Relaxed structures from a DFT study of CCHCHCHCHO adsorbed on Ni(111)

They can include metastable forms and reference structures, such as a clean host or a free molecule. Learned potentials proposed many of the starting structures, and made any amorphous part.

A slab (C5H4Ni64O, net moment 37.7 μB), relaxed in rev-vdW-DF2 with the first 32 atoms held:
74
Lattice="9.8909 0 0 -4.9455 8.5658 0 0 0 22.5" pbc="T T F"
Ni 0 0 6
Ni 2.473 0 6
Ni 4.946 0 6
Ni 7.418 0 6
Ni -1.236 2.141 6
Ni 1.236 2.141 6
Ni 3.709 2.141 6
Ni 6.182 2.141 6
Ni -2.473 4.283 6
Ni 0 4.283 6
Ni 2.473 4.283 6
Ni 4.946 4.283 6
Ni -3.709 6.424 6
Ni -1.236 6.424 6
Ni 1.236 6.424 6
Ni 3.709 6.424 6
Ni 0 1.428 8.019
Ni 2.473 1.428 8.019
Ni 4.946 1.428 8.019
Ni 7.418 1.428 8.019
Ni -1.236 3.569 8.019
Ni 1.236 3.569 8.019
Ni 3.709 3.569 8.019
Ni 6.182 3.569 8.019
Ni -2.473 5.71 8.019
Ni 0 5.71 8.019
Ni 2.473 5.71 8.019
Ni 4.946 5.71 8.019
Ni -3.709 7.852 8.019
Ni -1.236 7.852 8.019
Ni 1.236 7.852 8.019
Ni 3.709 7.852 8.019
Ni 1.251 0.707 10.019
Ni 3.719 0.712 10.019
Ni 6.186 0.738 10.05
Ni 8.665 0.708 10.023
Ni 0.007 2.852 10.022
Ni 2.496 2.853 10.042
Ni -1.23 4.982 10.03
Ni 3.706 4.998 10.022
Ni 6.174 4.985 10.037
Ni -2.47 7.122 10.034
Ni 0.005 7.134 10.019
Ni 2.473 7.144 10.012
Ni 4.964 7.128 10.032
Ni 7.412 2.841 10.054
Ni 4.96 2.862 10.061
Ni 1.266 4.98 10.06
Ni 0.022 0.006 12.029
Ni 7.437 0.001 12.015
Ni -1.185 2.105 12.015
Ni 1.239 2.118 12.004
Ni 0.039 4.27 12.018
Ni -1.195 6.431 12.016
Ni 1.243 6.433 12.018
Ni 3.685 6.504 11.987
Ni 0.017 8.534 12.01
Ni -2.46 8.555 12.014
Ni 3.72 2.078 12.064
Ni -2.387 4.238 12.055
Ni 2.464 4.29 12.127
Ni 4.912 4.383 12.088
Ni -3.678 6.483 12.139
Ni 6.213 2.108 12.223
C 6.252 5.028 13.213
O 3.684 4.026 13.68
C 3.845 2.71 13.939
C 5.159 2.111 14.084
C 6.858 4.117 14.091
C 6.457 2.717 14.198
H 5.106 1.09 14.479
H 3.023 2.237 14.499
H 7.19 2.089 14.716
H -2.234 4.449 14.766

A slab (C5H4Ni64O, net moment 37.6 μB), relaxed in rev-vdW-DF2 with the first 32 atoms held:
74
Lattice="9.8909 0 0 -4.9455 8.5658 0 0 0 22.5" pbc="T T F"
Ni 0 0 6
Ni 2.473 0 6
Ni 4.946 0 6
Ni 7.418 0 6
Ni -1.236 2.141 6
Ni 1.236 2.141 6
Ni 3.709 2.141 6
Ni 6.182 2.141 6
Ni -2.473 4.283 6
Ni 0 4.283 6
Ni 2.473 4.283 6
Ni 4.946 4.283 6
Ni -3.709 6.424 6
Ni -1.236 6.424 6
Ni 1.236 6.424 6
Ni 3.709 6.424 6
Ni 0 1.428 8.019
Ni 2.473 1.428 8.019
Ni 4.946 1.428 8.019
Ni 7.418 1.428 8.019
Ni -1.236 3.569 8.019
Ni 1.236 3.569 8.019
Ni 3.709 3.569 8.019
Ni 6.182 3.569 8.019
Ni -2.473 5.71 8.019
Ni 0 5.71 8.019
Ni 2.473 5.71 8.019
Ni 4.946 5.71 8.019
Ni -3.709 7.852 8.019
Ni -1.236 7.852 8.019
Ni 1.236 7.852 8.019
Ni 3.709 7.852 8.019
Ni 1.249 0.698 10.023
Ni 3.702 0.716 10.023
Ni 6.179 0.709 10.014
Ni 8.669 0.705 10.012
Ni 7.43 2.85 10.019
Ni 0.017 2.857 10.026
Ni 2.476 2.872 10.038
Ni -1.217 4.995 10.044
Ni 1.254 5.006 10.017
Ni 6.186 4.989 10.041
Ni -0.014 7.14 10.014
Ni 2.493 7.133 10.006
Ni 4.947 2.878 10.059
Ni 3.711 4.999 10.064
Ni -2.472 7.102 10.102
Ni 4.955 7.115 10.058
Ni 0.018 0.014 12.009
Ni 4.929 0.059 12.017
Ni 7.422 0.054 11.991
Ni -1.218 2.116 12.012
Ni 1.261 2.087 12.012
Ni 3.711 2.132 12.022
Ni 6.2 2.13 12.019
Ni -2.43 4.228 11.999
Ni 1.216 6.55 11.997
Ni -2.463 8.546 12.036
Ni 0.048 4.2 12.071
Ni 4.975 4.242 12.115
Ni 2.485 4.257 12.127
Ni -3.667 6.374 12.127
Ni 3.642 6.494 12.103
Ni -1.202 6.407 12.207
C 0.145 5.679 13.232
O 5.341 5.374 13.721
C 0.832 4.723 14.024
C 2.977 6.028 14.021
C 4.383 6.278 13.995
C 2.299 4.729 14.064
H 2.388 6.883 14.378
H 4.743 7.203 14.467
H 2.788 3.927 14.632
H 0.297 4.047 14.702

A slab (C5H4Ni64O, net moment 37.6 μB), relaxed in rev-vdW-DF2 with the first 32 atoms held:
74
Lattice="9.8909 0 0 -4.9455 8.5658 0 0 0 22.5" pbc="T T F"
Ni 0 0 6
Ni 2.473 0 6
Ni 4.946 0 6
Ni 7.418 0 6
Ni -1.236 2.141 6
Ni 1.236 2.141 6
Ni 3.709 2.141 6
Ni 6.182 2.141 6
Ni -2.473 4.283 6
Ni 0 4.283 6
Ni 2.473 4.283 6
Ni 4.946 4.283 6
Ni -3.709 6.424 6
Ni -1.236 6.424 6
Ni 1.236 6.424 6
Ni 3.709 6.424 6
Ni 0 1.428 8.019
Ni 2.473 1.428 8.019
Ni 4.946 1.428 8.019
Ni 7.418 1.428 8.019
Ni -1.236 3.569 8.019
Ni 1.236 3.569 8.019
Ni 3.709 3.569 8.019
Ni 6.182 3.569 8.019
Ni -2.473 5.71 8.019
Ni 0 5.71 8.019
Ni 2.473 5.71 8.019
Ni 4.946 5.71 8.019
Ni -3.709 7.852 8.019
Ni -1.236 7.852 8.019
Ni 1.236 7.852 8.019
Ni 3.709 7.852 8.019
Ni 1.226 0.705 10.042
Ni 6.182 0.716 10.035
Ni 8.655 0.711 10.017
Ni 2.489 2.846 10.039
Ni 4.957 2.846 10.049
Ni 7.418 2.845 10.03
Ni 0.013 2.856 10.005
Ni -1.237 4.988 10.026
Ni 1.254 4.988 10.028
Ni 3.73 4.985 10.039
Ni 6.18 4.991 10.036
Ni -2.472 7.136 10.026
Ni 0.001 7.141 10.023
Ni 2.476 7.137 10.031
Ni 4.947 7.151 10.049
Ni 3.705 0.733 10.058
Ni 1.24 2.148 12.004
Ni -1.179 2.188 12.033
Ni -2.446 4.295 12.012
Ni 0.01 4.296 12.019
Ni 2.458 4.291 12.033
Ni -3.711 6.432 12.03
Ni -1.246 6.414 12.027
Ni 1.217 6.391 12.017
Ni 3.719 6.39 12.009
Ni -2.496 8.539 12.027
Ni -0.041 8.525 12.008
Ni 3.665 2.123 12.13
Ni 6.202 2.11 12.094
Ni 4.981 4.285 12.113
Ni 2.427 8.491 12.065
Ni 9.882 0.003 12.195
C 8.585 0.821 13.239
O 3.81 2.868 13.911
C 6.232 2.823 14.011
C 4.952 3.527 14.038
C 7.474 0.548 14.069
C 6.277 1.388 14.059
H 7.122 3.405 14.287
H 5.358 0.9 14.413
H 4.908 4.49 14.579
H 2.543 8.263 14.762

A slab (C5H4Ni64O, net moment 37.5 μB), relaxed in rev-vdW-DF2 with the first 32 atoms held:
74
Lattice="9.8909 0 0 -4.9455 8.5658 0 0 0 22.5" pbc="T T F"
Ni 0 0 6
Ni 2.473 0 6
Ni 4.946 0 6
Ni 7.418 0 6
Ni -1.236 2.141 6
Ni 1.236 2.141 6
Ni 3.709 2.141 6
Ni 6.182 2.141 6
Ni -2.473 4.283 6
Ni 0 4.283 6
Ni 2.473 4.283 6
Ni 4.946 4.283 6
Ni -3.709 6.424 6
Ni -1.236 6.424 6
Ni 1.236 6.424 6
Ni 3.709 6.424 6
Ni 0 1.428 8.019
Ni 2.473 1.428 8.019
Ni 4.946 1.428 8.019
Ni 7.418 1.428 8.019
Ni -1.236 3.569 8.019
Ni 1.236 3.569 8.019
Ni 3.709 3.569 8.019
Ni 6.182 3.569 8.019
Ni -2.473 5.71 8.019
Ni 0 5.71 8.019
Ni 2.473 5.71 8.019
Ni 4.946 5.71 8.019
Ni -3.709 7.852 8.019
Ni -1.236 7.852 8.019
Ni 1.236 7.852 8.019
Ni 3.709 7.852 8.019
Ni 1.233 0.711 10.032
Ni 3.697 0.706 10.045
Ni 6.185 0.716 10.021
Ni 8.661 0.732 10.044
Ni 2.479 2.856 10.025
Ni 4.962 2.857 10.011
Ni -1.228 4.99 10.03
Ni 1.24 4.988 10.033
Ni 3.705 4.991 10.037
Ni 6.188 4.996 10.016
Ni 0.003 7.131 10.025
Ni 2.478 7.138 10.023
Ni 4.944 7.146 10.028
Ni -2.474 7.156 10.049
Ni 0.016 2.837 10.062
Ni 7.454 2.846 10.058
Ni 3.812 2.147 11.995
Ni 6.187 2.143 12.017
Ni 4.958 4.289 12.022
Ni 7.384 4.298 12.012
Ni -1.248 6.438 12.014
Ni 3.703 6.412 12.015
Ni 6.171 6.4 12.005
Ni 1.237 6.452 12.022
Ni 0.011 8.557 12.021
Ni 2.445 8.554 12.011
Ni 1.374 2.13 12.087
Ni -0.064 4.325 12.067
Ni 2.525 4.316 12.134
Ni -2.467 8.533 12.131
Ni 4.894 8.529 12.062
Ni 8.621 2.134 12.221
C 1.255 3.614 13.211
O 1.676 0.898 13.698
C 0.454 0.379 13.937
C 9.165 1.214 14.074
C 0.165 3.687 14.088
C -0.852 2.643 14.189
H 8.308 0.657 14.469
H -4.498 7.991 14.488
H 8.131 2.962 14.71
H 0.06 4.538 14.772

A slab (C5H4Ni64O, net moment 38 μB), relaxed in rev-vdW-DF2 with the first 32 atoms held:
74
Lattice="9.8909 0 0 -4.9455 8.5658 0 0 0 22.5" pbc="T T F"
Ni 0 0 6
Ni 2.473 0 6
Ni 4.946 0 6
Ni 7.418 0 6
Ni -1.236 2.141 6
Ni 1.236 2.141 6
Ni 3.709 2.141 6
Ni 6.182 2.141 6
Ni -2.473 4.283 6
Ni 0 4.283 6
Ni 2.473 4.283 6
Ni 4.946 4.283 6
Ni -3.709 6.424 6
Ni -1.236 6.424 6
Ni 1.236 6.424 6
Ni 3.709 6.424 6
Ni 0 1.428 8.019
Ni 2.473 1.428 8.019
Ni 4.946 1.428 8.019
Ni 7.418 1.428 8.019
Ni -1.236 3.569 8.019
Ni 1.236 3.569 8.019
Ni 3.709 3.569 8.019
Ni 6.182 3.569 8.019
Ni -2.473 5.71 8.019
Ni 0 5.71 8.019
Ni 2.473 5.71 8.019
Ni 4.946 5.71 8.019
Ni -3.709 7.852 8.019
Ni -1.236 7.852 8.019
Ni 1.236 7.852 8.019
Ni 3.709 7.852 8.019
Ni 3.711 0.705 10.035
Ni 6.185 0.703 10.043
Ni 8.668 0.706 10.047
Ni 2.478 2.845 10.017
Ni 0.001 2.854 10.013
Ni 4.951 2.853 10.018
Ni 7.417 2.855 10.02
Ni -1.231 5.003 10.027
Ni 1.242 4.996 10.023
Ni 3.716 5.011 10.045
Ni 6.189 5.015 10.033
Ni -2.462 7.14 10.029
Ni 0.012 7.14 10.021
Ni 2.486 7.138 10.045
Ni 1.232 0.696 10.057
Ni 4.943 7.148 10.067
Ni 7.413 0.033 12.032
Ni 6.185 2.147 12.024
Ni -1.244 2.181 12.007
Ni 1.229 2.193 11.997
Ni 3.726 2.176 12.006
Ni -2.457 4.279 12.017
Ni 0.007 4.276 12.021
Ni 2.476 4.262 12.012
Ni 4.968 4.263 12.01
Ni -3.685 6.388 12.029
Ni 1.261 6.393 12.015
Ni 2.45 0.049 12.09
Ni -1.179 6.383 12.084
Ni 3.698 6.386 12.12
Ni 0.051 8.56 12.126
Ni 9.854 0.053 12.173
C -1.167 7.795 13.258
H -3.608 6.677 13.944
C -3.515 7.792 13.92
O 3.731 6.629 14.011
C 3.891 7.919 14.138
C -2.181 8.335 14.081
C -4.713 8.544 14.191
H 3.012 8.527 14.435
H 0.307 0.991 14.6
H 2.935 0.638 14.727
